Relaxed structures: amorphous Si65B18Al17 oxide

A learned potential made each cell by melting and quenching, and DFT then relaxed it at 0 K.

A cell of the glass, with its volume free (Al6B6O64Si23), relaxed in r2SCAN+rVV10:
99
Lattice="11.6222 0 0 0 11.6222 0 0 0 11.6222" pbc="T T T"
Si 9.84 5.749 0.043
Si 7.046 7.026 0.153
O 1.667 7.375 0.217
Si 11.144 1.193 0.303
O 6.089 5.737 0.317
O 8.518 6.546 0.511
Al 5.871 11.234 0.805
O 10.972 11.262 0.809
Si 3.097 7.049 0.864
O 4.417 0.499 1.056
O 7.277 0.513 1.125
O 3.796 8.481 1.052
O 10.367 4.818 1.236
O 6.71 8.118 1.302
O 11.436 2.096 1.752
B 10.181 10.862 1.841
O 8.612 2.583 1.96
Al 10.014 3.5 2.242
B 6.802 9.112 2.186
O 5.718 10.03 2.22
Si 8.13 1.116 2.322
O 2.468 1.763 2.27
O 2.938 6.33 2.312
O 10.15 9.512 2.259
Si 3.721 0.76 2.439
Al 4.105 9.277 2.533
O 9.407 0.089 2.561
Si 0.985 1.65 2.88
O 3.037 10.817 2.868
O 7.815 9.342 3.05
O 0.797 0.064 3.212
B 1.638 10.612 3.19
B 9.128 9.318 3.334
O 1.214 9.381 3.429
O 7.318 1.057 3.735
O 4.67 1.166 3.666
Al 11.295 8.612 3.68
Si 3.525 6.649 3.799
O 4.127 8.15 3.823
O 10.201 3.64 3.936
O 6.087 3.379 4.125
O 4.64 5.526 4.114
O 11.574 6.985 4.081
O 0.868 2.503 4.204
Si 6.034 1.774 4.36
O 9.766 9.034 4.46
O 2.387 6.415 4.903
Si 11.358 3.397 4.988
Si 5.37 4.491 5.078
Si 0.814 6.295 5.238
O 0.442 4.744 5.469
O 5.943 1.535 5.967
O 6.438 5.321 5.956
O 4.389 3.618 6.085
O 10.908 2.522 6.29
O 0.635 7.012 6.693
Si 4.814 2.265 6.902
O 3.637 1.165 7.134
Si 7.039 5.765 7.379
O 8.503 5.136 7.576
O 6.978 7.361 7.607
O 2.953 7.864 7.566
O 3.435 10.135 7.72
Si 11.05 2.555 7.886
Si 1.685 6.962 7.92
B 3.775 8.839 8.027
O 2.2 5.424 8.202
Si 3.781 11.613 8.274
O 5.358 2.68 8.369
O 0.026 3.983 8.364
O 0.342 1.366 8.503
O 9.559 2.575 8.588
O 6.111 5.171 8.595
O 7.16 9.715 8.689
O 5.295 0.008 8.783
O 4.864 8.482 8.767
Si 6.471 8.268 8.85
Al 8.911 4.247 8.963
Si 1.398 4.392 9.155
O 0.951 7.476 9.277
O 2.682 0.378 9.413
Si 5.961 3.77 9.378
O 2.162 2.996 9.476
Si 6.59 10.986 9.531
O 7.749 0.45 9.616
Si 1.547 1.491 9.617
O 7.51 3.291 9.77
Al 8.617 1.825 9.979
O 9.6 4.913 10.329
O 6.87 7.599 10.278
O 1.014 5.16 10.521
O 5.005 4.079 10.644
Si 0.715 6.759 10.716
O 6.071 10.439 10.948
O 0.889 1.285 11.089
O 9.866 1.746 11.181
O 10.859 6.959 11.289
B 4.948 5.265 11.359
O 3.787 5.957 11.475

A cell of the glass, with its volume free (Al6B6O64Si23), relaxed in r2SCAN+rVV10:
99
Lattice="11.2037 0 0 0 11.2037 0 0 0 11.2037" pbc="T T T"
Si 0.164 4.216 0.094
O 6.328 8.587 0.227
O 3.965 8.922 0.227
O 5.093 6.317 0.346
O 1.505 7.452 0.387
Si 0.829 0.029 0.537
O 10.637 5.724 0.571
O 7.753 6.45 0.667
O 2.071 10.186 0.725
Si 6.347 7.122 0.991
Si 0.067 7.236 0.961
B 5.298 2.558 1.15
B 3.374 10.013 1.058
O 6.65 2.468 1.419
O 0.078 3.344 1.425
O 4.113 10.642 1.942
O 0.225 0.467 1.971
O 4.378 2.194 2.03
O 9.035 2.015 2.18
O 5.944 7.153 2.544
O 10.989 7.576 2.486
Si 10.249 2.97 2.596
Si 7.484 1.841 2.652
O 7.074 0.276 2.881
B 0.902 1.161 2.92
Al 3.829 0.877 2.995
O 2.145 1.078 3.251
O 9.746 4.315 3.293
O 7.577 8.853 3.519
O 0.071 2.136 3.595
O 8.146 6.368 3.664
Si 6.923 7.398 3.81
O 7.306 2.674 4.033
Si 7.341 10.367 4.045
Si 11.158 7.641 4.131
Si 9.203 5.396 4.372
O 1.538 7.734 4.408
O 4.365 0.764 4.65
O 10.401 8.921 4.715
O 10.493 6.301 4.779
O 8.681 10.864 4.779
O 3.481 9.509 4.924
O 6.1 10.149 5.046
O 6.122 7.134 5.196
O 0.038 0.139 5.423
Al 11.116 1.859 5.381
Si 8.074 2.982 5.436
Si 4.587 10.608 5.428
O 8.4 4.596 5.53
Si 2.54 8.338 5.534
Si 10.037 10.299 5.48
O 9.467 2.246 5.585
O 3.547 7.133 5.952
O 1.014 2.978 6.063
Si 5.073 6.938 6.417
O 7.086 2.482 6.622
O 1.61 8.903 6.728
O 5.161 5.412 7.049
O 9.61 10.01 7.026
O 4.567 10.503 7.081
Si 0.926 3.806 7.415
O 5.387 7.991 7.611
O 10.549 4.115 7.698
O 1.779 5.147 7.742
O 7.048 9.976 7.69
Si 5.53 9.565 7.995
Si 8.509 10.454 8.108
Si 7.499 2.146 8.151
O 8.471 0.86 8.318
B 5.091 4.939 8.296
Si 1.515 9.439 8.259
O 1.492 11.035 8.377
O 1.611 2.896 8.637
O 8.201 3.465 8.734
O 4.231 3.846 8.7
Si 9.551 4.3 8.935
O 6.138 1.925 8.974
O 0.135 8.83 8.955
O 2.676 8.696 9.085
Al 1.955 1.258 9.247
Al 2.487 4.578 9.237
O 9.182 5.83 9.289
O 5.704 5.528 9.379
O 3.664 1.353 9.498
O 8.887 9.682 9.498
Si 4.77 2.456 9.613
O 5.282 9.72 9.602
O 3.461 6.149 9.906
Si 10.316 9.271 10.093
O 10.266 3.675 10.268
B 4.789 5.951 10.301
Al 2.791 7.768 10.497
O 1.213 1.252 10.821
O 1.605 4.538 10.751
B 5.259 9.128 10.807
Al 9.114 6.396 10.881
O 4.97 3.069 11.089
O 10.087 7.939 11.129
O 10.832 10.359 11.116

A cell of the glass, with its volume free (Al6B6O64Si23), relaxed in r2SCAN+rVV10:
99
Lattice="11.0128 0 0 0 11.0128 0 0 0 11.0128" pbc="T T T"
O 6.559 5.457 0.028
O 5.383 1.159 0.059
O 4.267 3.793 0.141
O 0.811 9.143 0.067
O 9.057 1.418 0.168
O 4.567 8.153 0.284
Si 5.083 5.149 0.455
O 7.795 3.245 0.914
B 0.554 1.407 1.143
B 8.663 2.282 1.193
O 6.801 8.209 1.152
B 5.465 8.424 1.255
Si 1.187 9.777 1.504
Al 6.006 0.885 1.632
O 0.728 2.639 1.6
O 2.766 10.029 1.63
O 0.513 0.229 1.784
O 7.21 10.691 1.755
O 4.673 5.624 1.953
O 9.258 9.013 1.995
Si 7.658 9.214 2.144
O 2.313 4.5 2.43
O 4.993 9.014 2.404
O 9.057 2.009 2.481
O 4.521 0.578 2.735
O 0.749 8.791 2.677
Si 3.864 10.087 2.796
Si 1.086 3.556 2.889
O 6.525 1.859 3.104
Si 3.783 4.813 3.074
O 10.85 4.516 3.252
Si 10.246 8.639 3.253
O 4.402 3.434 3.539
O 10.082 7.06 3.528
Si 8.026 2.153 3.749
O 7.351 8.78 3.688
Al 4.927 1.878 3.956
O 1.432 2.5 4.066
O 7.862 3.662 4.323
O 3.572 5.831 4.31
Si 10.651 5.761 4.287
O 3.398 9.797 4.302
O 7.092 6.243 4.515
O 10.033 9.597 4.502
O 8.442 1.037 4.808
Si 6.832 7.806 4.846
O 1.027 6.073 5.021
B 0.692 2.255 5.222
Si 7.939 5.026 5.197
O 5.294 8.133 5.199
Al 9.772 0.064 5.339
O 9.508 5.394 5.356
O 0.158 1.057 5.503
Si 2.549 6.226 5.495
Si 3.897 8.874 5.542
O 4.821 1.339 5.579
O 2.77 7.778 5.861
O 0.548 3.373 6.026
O 7.708 8.166 6.184
O 4.414 3.62 6.685
O 7.387 4.829 6.696
O 2.818 5.373 6.838
Si 5.166 2.175 6.915
O 4.068 9.772 6.874
O 6.763 2.344 6.957
O 9.248 10.271 7.009
O 9.218 2.983 7.19
B 3.387 4.23 7.322
Si 7.874 9.233 7.341
Si 10.761 3.347 7.442
Si 7.722 3.486 7.57
O 6.526 10.013 7.712
O 10.893 4.779 8.229
Si 5.01 9.598 8.167
O 0.418 2.192 8.329
O 4.776 1.606 8.368
O 2.927 3.757 8.529
Si 9.904 9.761 8.517
O 0.277 8.956 8.568
O 5.047 8.023 8.663
O 8.645 8.727 8.692
O 7.52 3.738 9.109
O 4.432 10.395 9.437
O 9.836 0.007 9.474
O 2.595 8.062 9.475
Al 1.484 2.341 9.632
Si 4.381 0.991 9.824
Si 10.993 5.126 9.819
Si 1.027 8.175 9.801
Si 4.076 7.609 9.887
O 0.49 6.668 10.009
Al 3.046 4.443 10.1
O 2.88 1.495 10.157
O 4.005 5.986 10.241
B 10.03 0.925 10.433
O 1.282 4.133 10.355
Al 7.922 4.415 10.633
O 9.633 4.87 10.593
O 0.34 1.352 10.738

A cell of the glass, with its volume free (Al5B7O62Si22), relaxed in r2SCAN+rVV10:
96
Lattice="10.9898 0 0 0 10.9898 0 0 0 10.9898" pbc="T T T"
O 3.193 7.716 0
O 1.93 1.076 0.074
O 10.815 4.702 0.172
Si 8.871 7.468 0.537
O 8.064 0.394 0.641
Si 0.549 1.656 0.622
O 7.87 6.227 0.622
Si 6.454 5.48 0.854
O 5.328 6.63 0.874
Si 7.093 10.088 0.915
O 4.525 0.655 1.038
O 8.06 8.802 0.953
Si 3.747 6.805 1.232
B 0.425 4.265 1.289
O 10.652 0.575 1.425
O 3.095 5.336 1.379
O 0.871 3.008 1.494
O 10.061 7.186 1.611
Si 9.094 0.907 1.785
O 9.077 2.524 1.943
B 5.11 0.359 2.238
O 6.149 10.416 2.24
O 6.29 4.714 2.29
O 0.634 5.123 2.403
O 3.452 7.672 2.59
O 9.084 4.958 2.726
Al 2.531 4.547 2.83
Si 10.253 6.069 2.753
O 2.99 2.853 2.941
O 8.578 0.256 3.128
O 4.656 1.057 3.334
Si 8.96 3.433 3.276
B 4.144 2.377 3.415
Si 6.261 4.138 3.823
O 7.537 3.17 3.957
O 4.955 3.261 4.101
O 2.822 5.617 4.15
Si 3.403 7.128 4.134
O 8.456 8.86 4.146
O 10.276 6.739 4.193
O 10.124 3.212 4.378
Si 8.236 10.455 4.496
O 4.994 7.047 4.57
O 0.851 0.026 4.745
Si 9.527 7.968 4.998
O 6.308 5.185 5.075
B 10.748 10.317 5.134
O 6.783 10.775 5.058
O 2.687 8.066 5.215
O 10.797 8.943 5.271
B 5.328 6.069 5.448
O 9.517 10.91 5.421
B 10.11 3.937 5.553
Al 2.268 0.18 5.689
O 2.652 1.837 5.919
O 0.35 4.202 6.111
O 9.006 4.449 6.124
O 3.965 10.328 6.087
O 8.713 7.351 6.226
Al 5.619 0.044 6.279
O 4.677 5.994 6.666
Al 3.054 8.868 6.68
Al 8.628 5.859 7.045
O 1.682 10.049 7.019
O 4.942 1.671 7.092
O 2.012 5.768 7.213
Si 3.388 2.246 7.262
Si 0.616 5.02 7.463
O 3.62 3.777 7.588
Si 3.55 5.368 7.623
O 6.668 0.184 7.726
O 10.401 6.159 7.887
O 10.96 8.745 8.079
B 0.856 9.779 8.098
Si 6.13 1.569 8.322
O 7.433 5.575 8.254
O 3.157 8.241 8.27
O 6.899 2.968 8.364
O 2.616 1.577 8.519
O 0.513 4.014 8.722
Si 10.765 7.422 8.978
Si 7.364 4.286 9.209
O 3.65 5.886 9.154
O 0.991 10.534 9.218
Si 2.821 7.26 9.497
Si 2.278 0.452 9.622
O 8.916 3.966 9.578
O 1.193 6.996 9.594
O 5.411 1.42 9.752
O 3.595 10.527 9.808
Si 10.437 3.702 9.904
O 9.569 7.558 10.046
O 10.659 2.171 10.343
Si 4.906 0.109 10.553
O 6.443 4.462 10.552
O 6.057 9.969 10.658

A cell of the glass, with its volume free (Al6B6O62Si22), relaxed in r2SCAN+rVV10:
96
Lattice="11.2356 0 0 0 11.2356 0 0 0 11.2356" pbc="T T T"
O 8.861 3.425 0.154
O 0.285 7.675 0.257
O 8.652 0.696 0.392
O 5.933 0.797 0.533
O 4.876 6.033 0.484
Al 0.858 0.592 0.635
Al 9.357 9.777 0.741
O 11.158 10.341 0.696
Al 10.41 4.357 0.926
O 7.039 7.493 1.007
Si 3.703 5.079 1.059
O 2.728 9.636 1.203
Si 7.289 0.419 1.288
O 7.594 10.027 1.446
O 10.014 5.887 1.534
Si 10.695 7.333 1.651
O 2.634 6 1.857
O 9.602 8.498 1.88
O 4.374 3.945 1.972
Si 6.705 8.661 2.045
O 5.201 9.211 1.987
O 1.356 1.247 2.103
O 10.524 3.235 2.271
Si 3.649 9.396 2.479
O 7.45 1.179 2.683
O 0.584 7.367 2.831
Si 2.096 6.892 3.097
Si 1.562 2.146 3.344
O 1.826 3.731 3.313
O 5.586 6.062 3.308
O 3.123 8.122 3.309
O 4.984 1.354 3.51
Al 5.036 4.437 3.489
O 7.1 8.255 3.538
O 3.616 10.657 3.491
B 10.288 3.146 3.567
B 3.783 0.73 3.741
O 6.58 3.496 3.735
Si 6.468 1.847 3.798
O 2.75 1.494 4.218
O 0.069 2.237 4.295
Si 6.484 6.938 4.314
O 9.383 3.67 4.362
O 2.072 6.029 4.484
Si 2.374 4.458 4.703
O 3.943 4.178 4.826
Al 7.868 4.323 4.871
O 7.653 6.013 4.899
O 6.962 1.439 5.259
O 5.485 7.541 5.433
O 1.382 3.81 5.884
Si 0.438 2.494 5.961
O 3.101 8.636 6.129
O 1.249 1.165 6.303
O 7.361 3.551 6.338
B 6.924 2.301 6.356
Si 4.377 7.696 6.545
O 10.33 2.445 6.867
B 1.946 8.669 6.867
O 1.212 9.824 6.871
O 3.716 6.289 7.108
Si 1.235 0.055 7.482
O 6.42 1.732 7.51
O 8.463 0.515 7.569
O 1.533 7.606 7.635
O 5.067 8.47 7.794
Si 9.819 1.317 7.959
B 7.245 0.867 8.142
O 11.07 0.347 8.286
O 2.57 0.395 8.348
Si 2.587 6.532 8.282
O 1.804 5.24 8.816
O 9.3 2.096 9.285
O 6.848 0.514 9.408
O 1.908 2.717 9.429
Si 4.765 8.188 9.354
O 3.425 7.234 9.493
Si 2.83 1.413 9.583
O 4.405 1.728 9.778
O 6.068 7.364 9.876
O 1.377 9.452 9.882
Si 1.687 4.219 10.079
O 4.397 9.555 10.12
Si 5.905 1.514 10.291
O 9.734 9.251 10.33
O 6.681 2.943 10.507
Si 0.073 9.083 10.717
Al 2.834 9.914 10.748
O 2.361 0.491 10.871
Si 9.484 1.928 10.861
B 7.551 3.891 10.941
O 0.307 4.366 10.864
O 2.961 4.39 11.045
O 7.313 5.207 10.996
O 10.989 1.737 11.215
Si 6.31 6.491 11.207

A cell of the glass, with its volume free (Al6B6O64Si23), relaxed in r2SCAN+rVV10:
99
Lattice="11.1377 0 0 0 11.1377 0 0 0 11.1377" pbc="T T T"
O 1.859 4.208 0.206
Si 3.944 8.598 0.155
Si 3.101 3.158 0.258
O 2.751 1.63 0.405
O 8.103 2.311 0.523
O 8.386 5.089 0.473
O 5.619 1.781 0.745
O 0.716 10.819 0.721
O 10.236 7.247 0.868
Si 6.809 8.252 0.911
O 5.347 8.963 0.903
Si 10.753 0.739 1.166
O 3.037 7.807 1.263
O 6.593 6.727 1.448
O 3.885 3.634 1.603
Si 7.361 5.357 1.723
B 11.057 7.734 1.67
O 9.431 11.133 1.661
Si 5.314 2.944 1.787
O 6.387 4.107 1.922
O 7.888 8.961 1.872
O 0.246 1.756 2.262
O 6.898 0.174 2.497
O 0.787 8.135 2.506
Si 8.241 10.42 2.516
B 0.172 3.008 2.747
O 10.098 3.674 2.665
Si 2.41 7.618 2.71
O 2.22 6.053 3.004
O 8.2 5.431 3.1
O 5.125 2.229 3.307
O 1.275 3.58 3.315
Al 5.745 0.522 3.688
Si 9.17 4.37 3.816
O 3.113 8.389 3.907
Si 2.085 4.798 3.998
O 8.711 10.198 4.026
O 4.391 10.673 3.957
O 3.602 4.331 4.368
O 8.387 3.183 4.602
Si 4.519 3.06 4.663
O 10.146 5.281 4.72
Si 3.467 9.705 4.837
O 6.853 0.962 5.112
O 1.971 10.213 5.267
O 3.685 1.899 5.376
O 5.894 3.431 5.402
O 1.298 5.243 5.353
Al 7.88 10.506 5.496
Si 7.254 2.528 5.566
B 11.111 5.008 5.641
O 6.775 9.243 5.928
O 4.209 9.382 6.232
B 1.605 10.703 6.494
O 1.497 2.698 6.582
O 8.968 11.063 6.685
Si 2.895 1.904 6.802
O 10.718 4.436 6.814
Si 5.6 9.014 7.001
O 0.385 10.414 7.022
O 2.519 0.387 7.144
O 7.716 2.558 7.083
Si 0.454 3.348 7.626
O 5.227 7.516 7.589
Si 10.017 10.332 7.616
O 3.842 2.755 7.782
O 9.413 8.839 7.94
O 0.27 7.66 8.077
O 2.569 7.564 8.181
O 10.662 2.233 8.304
O 6 9.87 8.33
O 6.061 4.106 8.415
O 3.885 5.411 8.446
B 10.078 7.748 8.449
Si 7.31 3.077 8.568
Si 4.056 7.013 8.585
Si 4.483 3.937 8.699
B 1.376 7.203 8.71
O 1.283 4.075 8.804
O 9.998 11.01 9.113
O 9.482 6.861 9.247
O 8.576 3.705 9.298
Si 10.977 1.118 9.441
O 6.697 1.855 9.439
O 1.367 0.738 9.474
Al 6.979 9.722 9.704
O 1.271 6.439 9.889
O 4.308 7.533 10.108
O 4.136 3.521 10.206
Si 1 4.866 10.172
O 7.357 8.249 10.522
O 10.591 4.687 10.702
Al 9.526 6.151 10.766
O 3.205 9.908 10.784
O 7.203 10.969 10.835
Al 2.146 0.131 10.919
O 10.476 1.777 10.923
Al 9.206 3.399 10.888
Si 6.955 1.408 10.99
